Relaxed structures: Fm-3m Mg2Ge(110) on F-43m CdSe(110)

1 cell of Mg2Ge(110) on 1 of CdSe(110), with [1-10] along [1-10]; the film is strained by −3.6% and −3.6% in the plane and +1.8% along its normal. The learned potential PET-MAD placed the film on the substrate, for up to three pairs of terminations. DFT then relaxed up to 6 Å on each side of the interface, with the rest of the substrate held and the rest of the film rigid, and the same atoms of each slab alone.

The interface (11 Cd, 10 Ge, 20 Mg and 11 Se atoms), relaxed in r2SCAN+rVV10:
52
Lattice="4.3211 0 0 0 6.1109 0 0 0 57.6" pbc="T T F"
Se 2.166 1.693 6.503
Cd 0.005 0.479 7.235
Cd 2.165 3.071 8.728
Se 0.004 4.598 8.898
Se 2.165 1.574 10.965
Cd 0.005 0.041 11.054
Cd 2.161 3.055 13.16
Se 0 4.583 13.16
Cd 0 0 15.32
Se 2.161 1.528 15.32
Cd 2.161 3.055 17.481
Se 0 4.583 17.481
Cd 0 0 19.641
Se 2.161 1.528 19.641
Cd 2.161 3.055 21.802
Se 0 4.583 21.802
Cd 0.004 0.021 23.939
Se 2.164 1.538 23.97
Cd 2.166 3.09 26.11
Se 0.006 4.597 26.084
Se 2.169 1.564 28.312
Cd 0.009 6.004 28.314
Mg 2.17 3.186 30.385
Ge 0.009 4.697 30.586
Mg 2.17 0.099 30.651
Mg 0.009 0.174 32.833
Ge 2.17 1.732 32.788
Mg 0.01 3.253 32.818
Mg 2.17 0.206 35.092
Mg 2.17 3.231 35.09
Ge 0.01 4.77 35.104
Mg 0.011 0.175 37.376
Ge 2.17 1.719 37.376
Mg 0.009 3.263 37.376
Mg 2.169 0.207 39.659
Mg 2.171 3.23 39.659
Ge 0.01 4.774 39.659
Mg 0.011 0.175 41.942
Ge 2.17 1.719 41.942
Mg 0.009 3.263 41.942
Mg 2.169 0.207 44.225
Mg 2.171 3.23 44.225
Ge 0.01 4.774 44.225
Mg 0.011 0.175 46.508
Ge 2.17 1.719 46.508
Mg 0.009 3.263 46.508
Mg 2.173 0.232 48.816
Mg 2.172 3.206 48.816
Ge 0.01 4.774 48.832
Mg 0.011 0.27 51.023
Mg 0.011 3.17 51.021
Ge 2.174 1.721 51.123

The strained slab of Fm-3m Mg2Ge(110) alone (10 Ge and 20 Mg atoms), relaxed in r2SCAN+rVV10:
30
Lattice="4.3211 0 0 0 6.1109 0 0 0 34.56" pbc="T T F"
Ge 0.01 4.77 6.934
Mg 2.17 0.11 7.056
Mg 2.17 3.318 7.056
Ge 2.17 1.714 9.246
Mg 0.01 0.143 9.268
Mg 0.01 3.286 9.268
Mg 2.17 0.197 11.566
Mg 2.17 3.232 11.565
Ge 0.009 4.77 11.584
Mg 0.009 0.171 13.849
Ge 2.169 1.715 13.848
Mg 0.008 3.259 13.848
Mg 2.168 0.203 16.131
Mg 2.17 3.226 16.132
Ge 0.009 4.77 16.131
Mg 0.009 0.171 18.415
Ge 2.169 1.715 18.414
Mg 0.008 3.259 18.414
Mg 2.168 0.203 20.697
Mg 2.17 3.226 20.698
Ge 0.009 4.77 20.697
Mg 0.009 0.171 22.98
Ge 2.169 1.715 22.98
Mg 0.008 3.259 22.98
Mg 2.172 0.228 25.289
Mg 2.171 3.202 25.288
Ge 0.009 4.77 25.305
Mg 0.01 0.266 27.495
Mg 0.01 3.166 27.493
Ge 2.172 1.716 27.595
